Relaxed structures from a DFT study of H2S adsorbed on AlN(10-10), with one F on each top Al and one H on each top N

They can include metastable forms and reference structures, such as a clean host or a free molecule. Learned potentials proposed many of the starting structures, and made any amorphous part.

A slab (Al48F12H14N48S), relaxed in r2SCAN+rVV10 with the first 60 atoms held:
123
Lattice="10.556 0 0 -4.6852 8.7729 0 0 0 29" pbc="T T F"
F 1.662 0.183 5
F 4.399 1.645 5
F 7.137 3.107 5
F -0.681 4.57 5
F 2.057 6.031 5
F 4.794 7.494 5
H 8.136 1.237 5.637
H 0.318 2.699 5.636
H 3.056 4.161 5.636
H 5.794 5.623 5.637
H -2.025 7.085 5.637
H 0.713 8.548 5.637
Al 1.38 0.71 6.552
N 8.307 0.917 6.597
Al 4.118 2.172 6.552
N 0.489 2.379 6.597
Al 6.856 3.635 6.552
N 3.227 3.841 6.597
Al -0.963 5.097 6.552
N 5.964 5.304 6.597
Al 1.775 6.559 6.552
N -1.854 6.766 6.597
Al 4.513 8.021 6.552
N 0.884 8.228 6.597
Al 6.636 0.751 7.45
Al -1.182 2.213 7.45
Al 1.556 3.675 7.45
Al 4.294 5.137 7.45
Al -3.524 6.599 7.45
Al -0.787 8.061 7.45
N 3.015 0.944 7.467
N 5.753 2.406 7.467
N -2.066 3.868 7.467
N 0.672 5.33 7.467
N 3.41 6.792 7.467
N -4.408 8.254 7.467
Al 0 0 9.25
N 6.924 0.213 9.236
Al 2.738 1.462 9.25
N -0.894 1.675 9.236
Al 5.476 2.924 9.25
N 1.843 3.137 9.236
Al -2.342 4.386 9.25
N 4.581 4.599 9.236
Al 0.395 5.848 9.25
N -3.237 6.062 9.236
Al 3.133 7.311 9.25
N -0.499 7.524 9.236
Al 5.278 0.001 10.14
Al 8.015 1.463 10.14
Al 0.197 2.925 10.14
Al 2.935 4.387 10.14
Al 5.673 5.849 10.14
Al -2.146 7.311 10.14
N 1.646 0.213 10.15
N 4.383 1.675 10.15
N 7.121 3.137 10.151
N -0.697 4.6 10.151
N 2.041 6.062 10.15
N 4.779 7.524 10.15
Al 1.368 0.732 11.939
N 8.293 0.944 11.929
Al 4.107 2.194 11.94
N 0.474 2.406 11.93
Al 6.844 3.656 11.941
N 3.212 3.868 11.93
Al -0.974 5.118 11.94
N 5.95 5.33 11.93
Al 1.764 6.58 11.94
N -1.869 6.792 11.929
Al 4.502 8.043 11.94
N 0.87 8.255 11.929
Al 6.646 0.733 12.829
N 3.014 0.944 12.839
Al -1.171 2.193 12.829
N 5.753 2.408 12.844
Al 1.567 3.654 12.831
N -2.066 3.868 12.844
Al 4.305 5.117 12.83
N 0.673 5.329 12.842
Al -3.515 6.58 12.829
N 3.411 6.792 12.842
Al -0.777 8.043 12.828
N -4.409 8.255 12.844
Al -0.011 0.021 14.63
N 6.925 0.213 14.611
Al 2.732 1.479 14.625
N -0.895 1.676 14.614
Al 5.465 2.944 14.633
N 1.844 3.134 14.617
Al -2.354 4.407 14.628
N 4.581 4.599 14.615
Al 0.385 5.869 14.624
N -3.238 6.061 14.612
Al 3.122 7.332 14.625
N -0.5 7.52 14.611
N 1.659 0.185 15.472
Al 8.026 1.442 15.526
N 4.402 1.647 15.466
Al 0.207 2.906 15.525
N 7.137 3.112 15.484
Al 2.945 4.369 15.527
N -0.683 4.575 15.478
Al 5.683 5.83 15.527
N 2.054 6.037 15.473
Al -2.134 7.292 15.522
N 4.791 7.498 15.481
Al 0.602 8.752 15.522
H 1.541 0.505 16.441
H 4.198 1.893 16.447
H 6.964 3.43 16.444
H -0.852 4.891 16.44
H 1.885 6.355 16.434
H 4.618 7.818 16.441
F 8.308 0.916 17.08
F 0.452 2.409 17.097
F 3.195 3.896 17.101
F 5.97 5.314 17.083
F -1.866 6.764 17.082
F 0.894 8.205 17.07
S 3.247 1.1 18.678
H 1.983 1.55 18.744
H -1.796 8.58 18.765

A slab (Al48F12H14N48S), relaxed in r2SCAN+rVV10 with the first 60 atoms held:
123
Lattice="10.556 0 0 -4.6852 8.7729 0 0 0 29" pbc="T T F"
F 1.662 0.183 5
F 4.399 1.645 5
F 7.137 3.107 5
F -0.681 4.57 5
F 2.057 6.031 5
F 4.794 7.494 5
H 8.136 1.237 5.637
H 0.318 2.699 5.636
H 3.056 4.161 5.636
H 5.794 5.623 5.637
H -2.025 7.085 5.637
H 0.713 8.548 5.637
Al 1.38 0.71 6.552
N 8.307 0.917 6.597
Al 4.118 2.172 6.552
N 0.489 2.379 6.597
Al 6.856 3.635 6.552
N 3.227 3.841 6.597
Al -0.963 5.097 6.552
N 5.964 5.304 6.597
Al 1.775 6.559 6.552
N -1.854 6.766 6.597
Al 4.513 8.021 6.552
N 0.884 8.228 6.597
Al 6.636 0.751 7.45
Al -1.182 2.213 7.45
Al 1.556 3.675 7.45
Al 4.294 5.137 7.45
Al -3.524 6.599 7.45
Al -0.787 8.061 7.45
N 3.015 0.944 7.467
N 5.753 2.406 7.467
N -2.066 3.868 7.467
N 0.672 5.33 7.467
N 3.41 6.792 7.467
N -4.408 8.254 7.467
Al 0 0 9.25
N 6.924 0.213 9.236
Al 2.738 1.462 9.25
N -0.894 1.675 9.236
Al 5.476 2.924 9.25
N 1.843 3.137 9.236
Al -2.342 4.386 9.25
N 4.581 4.599 9.236
Al 0.395 5.848 9.25
N -3.237 6.062 9.236
Al 3.133 7.311 9.25
N -0.499 7.524 9.236
Al 5.278 0.001 10.14
Al 8.015 1.463 10.14
Al 0.197 2.925 10.14
Al 2.935 4.387 10.14
Al 5.673 5.849 10.14
Al -2.146 7.311 10.14
N 1.646 0.213 10.15
N 4.383 1.675 10.15
N 7.121 3.137 10.151
N -0.697 4.6 10.151
N 2.041 6.062 10.15
N 4.779 7.524 10.15
Al 1.369 0.732 11.939
N 8.292 0.944 11.93
Al 4.106 2.194 11.94
N 0.475 2.406 11.929
Al 6.843 3.656 11.941
N 3.212 3.868 11.93
Al -0.974 5.119 11.94
N 5.95 5.33 11.93
Al 1.764 6.581 11.939
N -1.868 6.793 11.93
Al 4.502 8.042 11.939
N 0.869 8.255 11.929
Al 6.646 0.733 12.829
N 3.014 0.944 12.844
Al -1.171 2.194 12.828
N 5.75 2.407 12.844
Al 1.566 3.656 12.829
N -2.065 3.869 12.839
Al 4.304 5.117 12.83
N 0.672 5.332 12.844
Al -3.513 6.578 12.831
N 3.41 6.792 12.842
Al -0.776 8.042 12.829
N -4.407 8.253 12.841
Al -0.011 0.02 14.624
N 6.922 0.212 14.611
Al 2.727 1.483 14.628
N -0.891 1.674 14.611
Al 5.465 2.944 14.633
N 1.843 3.137 14.612
Al 8.202 4.401 14.626
N 4.581 4.599 14.615
Al 0.384 5.87 14.63
N -3.236 6.059 14.617
Al 3.122 7.331 14.625
N -0.5 7.524 14.614
N 1.658 0.188 15.478
Al 8.028 1.443 15.522
N 4.395 1.648 15.484
Al 0.207 2.905 15.522
N 7.134 3.106 15.467
Al 2.945 4.368 15.527
N -0.682 4.573 15.472
Al 5.682 5.831 15.527
N 2.055 6.037 15.481
Al -2.135 7.293 15.525
N 4.792 7.5 15.472
Al 0.604 8.754 15.526
H 1.49 0.503 16.44
H 4.227 1.969 16.444
H 7.045 3.411 16.448
H -0.88 4.85 16.441
H 1.886 6.359 16.441
H 4.621 7.817 16.433
F 8.32 0.895 17.07
F 0.495 2.391 17.083
F 3.214 3.842 17.082
F 5.933 5.363 17.102
F -1.858 6.812 17.097
F 0.884 8.226 17.08
S 8.222 3.757 18.683
H -2.011 5.06 18.733
H -1.058 3.342 18.752

A slab (Al48F12H14N48S), relaxed in r2SCAN+rVV10 with the first 60 atoms held:
123
Lattice="10.556 0 0 -4.6852 8.7729 0 0 0 29" pbc="T T F"
F 1.662 0.183 5
F 4.399 1.645 5
F 7.137 3.107 5
F -0.681 4.57 5
F 2.057 6.031 5
F 4.794 7.494 5
H 8.136 1.237 5.637
H 0.318 2.699 5.636
H 3.056 4.161 5.636
H 5.794 5.623 5.637
H -2.025 7.085 5.637
H 0.713 8.548 5.637
Al 1.38 0.71 6.552
N 8.307 0.917 6.597
Al 4.118 2.172 6.552
N 0.489 2.379 6.597
Al 6.856 3.635 6.552
N 3.227 3.841 6.597
Al -0.963 5.097 6.552
N 5.964 5.304 6.597
Al 1.775 6.559 6.552
N -1.854 6.766 6.597
Al 4.513 8.021 6.552
N 0.884 8.228 6.597
Al 6.636 0.751 7.45
Al -1.182 2.213 7.45
Al 1.556 3.675 7.45
Al 4.294 5.137 7.45
Al -3.524 6.599 7.45
Al -0.787 8.061 7.45
N 3.015 0.944 7.467
N 5.753 2.406 7.467
N -2.066 3.868 7.467
N 0.672 5.33 7.467
N 3.41 6.792 7.467
N -4.408 8.254 7.467
Al 0 0 9.25
N 6.924 0.213 9.236
Al 2.738 1.462 9.25
N -0.894 1.675 9.236
Al 5.476 2.924 9.25
N 1.843 3.137 9.236
Al -2.342 4.386 9.25
N 4.581 4.599 9.236
Al 0.395 5.848 9.25
N -3.237 6.062 9.236
Al 3.133 7.311 9.25
N -0.499 7.524 9.236
Al 5.278 0.001 10.14
Al 8.015 1.463 10.14
Al 0.197 2.925 10.14
Al 2.935 4.387 10.14
Al 5.673 5.849 10.14
Al -2.146 7.311 10.14
N 1.646 0.213 10.15
N 4.383 1.675 10.15
N 7.121 3.137 10.151
N -0.697 4.6 10.151
N 2.041 6.062 10.15
N 4.779 7.524 10.15
Al 1.368 0.732 11.939
N 8.293 0.944 11.929
Al 4.107 2.194 11.94
N 0.474 2.406 11.93
Al 6.844 3.656 11.941
N 3.212 3.868 11.93
Al -0.974 5.118 11.94
N 5.95 5.33 11.93
Al 1.764 6.58 11.939
N -1.869 6.792 11.929
Al 4.501 8.043 11.939
N 0.87 8.255 11.93
Al 6.646 0.733 12.829
N 3.014 0.944 12.838
Al -1.171 2.193 12.829
N 5.753 2.408 12.844
Al 1.567 3.654 12.831
N -2.066 3.868 12.844
Al 4.305 5.117 12.83
N 0.673 5.329 12.841
Al -3.515 6.58 12.829
N 3.411 6.792 12.842
Al -0.777 8.043 12.827
N -4.409 8.255 12.844
Al -0.011 0.021 14.629
N 6.926 0.213 14.611
Al 2.732 1.479 14.625
N -0.894 1.676 14.614
Al 5.465 2.944 14.633
N 1.844 3.134 14.617
Al -2.354 4.407 14.628
N 4.581 4.599 14.616
Al 0.385 5.869 14.624
N -3.238 6.061 14.612
Al 3.122 7.332 14.625
N -0.5 7.52 14.61
N 1.659 0.185 15.471
Al 8.026 1.442 15.526
N 4.402 1.646 15.467
Al 0.206 2.906 15.525
N 7.137 3.112 15.484
Al 2.945 4.37 15.527
N -0.683 4.575 15.478
Al 5.683 5.83 15.527
N 2.054 6.037 15.472
Al -2.134 7.292 15.522
N 4.791 7.498 15.481
Al 0.603 8.752 15.521
H 1.542 0.504 16.441
H 4.198 1.889 16.448
H 6.964 3.43 16.444
H -0.851 4.891 16.439
H 1.885 6.355 16.433
H 4.618 7.818 16.441
F 8.309 0.916 17.08
F 0.449 2.411 17.098
F 3.193 3.9 17.102
F 5.97 5.314 17.083
F -1.866 6.767 17.083
F 0.894 8.206 17.069
S 3.243 1.112 18.684
H 1.983 1.578 18.723
H -1.818 8.597 18.769
